Relaxed structures: Fm-3m AgCl(100) on I41/a BaWO4(001)

2 cells of AgCl(100) on 1 of BaWO4(001), with [010] along [100]; the film is strained by +1.9% and +1.9% in the plane and −1.7% along its normal. The learned potential PET-MAD placed the film on the substrate, for up to three pairs of terminations. DFT then relaxed up to 6 Å on each side of the interface, with the rest of the substrate held and the rest of the film rigid, and the same atoms of each slab alone.

The interface (16 Ag, 6 Ba, 16 Cl, 24 O and 6 W atoms), relaxed in r2SCAN+rVV10:
68
Lattice="5.609 0 0 0 5.609 0 0 0 51.84" pbc="T T F"
O 4.385 2.014 6.547
O 1.208 3.602 6.546
Ba 2.805 5.607 7.467
W 5.605 2.802 7.552
O 0.81 1.493 8.486
O 4.795 4.106 8.497
O 3.533 1.507 9.622
O 2.076 4.098 9.621
Ba 0.001 0 10.609
W 2.805 2.803 10.61
O 1.509 2.088 11.608
O 4.1 3.521 11.608
O 4.1 0.717 12.748
O 1.509 4.892 12.748
W 2.804 0 13.748
Ba 0 2.804 13.748
O 2.088 1.295 14.748
O 3.521 4.314 14.748
O 4.892 1.295 15.888
O 0.717 4.314 15.888
W 0 0 16.888
Ba 2.804 2.804 16.888
O 1.295 0.717 17.888
O 4.314 4.892 17.888
O 4.314 2.088 19.028
O 1.295 3.521 19.028
W 0 2.804 20.033
Ba 2.805 5.608 20
O 0.744 1.519 21.028
O 4.87 4.091 21.028
O 3.634 1.522 22.063
O 1.982 4.088 22.072
W 2.811 2.804 23.005
Ba 0.004 0.002 23.221
O 1.609 1.991 24.025
O 4.022 3.609 24.021
Cl 4.295 1.155 26.148
Cl 1.334 4.457 26.133
Ag 4.1 3.932 26.34
Ag 1.515 1.701 26.353
Ag 1.425 4.198 28.842
Ag 4.278 1.273 28.857
Cl 1.467 1.386 28.939
Cl 4.235 4.09 28.936
Ag 1.449 1.335 31.6
Cl 4.253 1.335 31.6
Cl 1.449 4.14 31.6
Ag 4.253 4.14 31.6
Cl 1.449 1.335 34.304
Ag 4.253 1.335 34.304
Ag 1.449 4.14 34.304
Cl 4.253 4.14 34.304
Ag 1.449 1.335 37.009
Cl 4.253 1.335 37.009
Cl 1.449 4.14 37.009
Ag 4.253 4.14 37.009
Cl 1.449 1.335 39.713
Ag 4.253 1.335 39.713
Ag 1.449 4.14 39.713
Cl 4.253 4.14 39.713
Cl 4.279 1.356 42.383
Cl 1.475 4.161 42.383
Ag 1.475 1.355 42.502
Ag 4.28 4.16 42.502
Ag 4.271 1.35 45.048
Ag 1.466 4.155 45.048
Cl 1.465 1.355 45.24
Cl 4.269 4.16 45.24

The strained slab of Fm-3m AgCl(100) alone (16 Ag and 16 Cl atoms), relaxed in r2SCAN+rVV10:
32
Lattice="5.609 0 0 0 5.609 0 0 0 33.6" pbc="T T F"
Cl 3.792 1.839 7.255
Cl 0.988 4.645 7.254
Ag 0.86 1.978 7.598
Ag 3.665 4.779 7.594
Ag 4.278 1.323 9.91
Ag 1.473 4.128 9.911
Cl 1.47 1.328 10.09
Cl 4.274 4.132 10.089
Ag 1.454 1.332 12.736
Cl 4.259 1.332 12.736
Cl 1.454 4.136 12.736
Ag 4.259 4.136 12.736
Cl 1.454 1.332 15.44
Ag 4.259 1.332 15.44
Ag 1.454 4.136 15.44
Cl 4.259 4.136 15.44
Ag 1.454 1.332 18.145
Cl 4.259 1.332 18.145
Cl 1.454 4.136 18.145
Ag 4.259 4.136 18.145
Cl 1.454 1.332 20.849
Ag 4.259 1.332 20.849
Ag 1.454 4.136 20.849
Cl 4.259 4.136 20.849
Cl 4.285 1.353 23.519
Cl 1.48 4.157 23.519
Ag 1.48 1.351 23.638
Ag 4.285 4.156 23.638
Ag 4.276 1.346 26.184
Ag 1.471 4.151 26.184
Cl 1.47 1.352 26.376
Cl 4.275 4.156 26.376
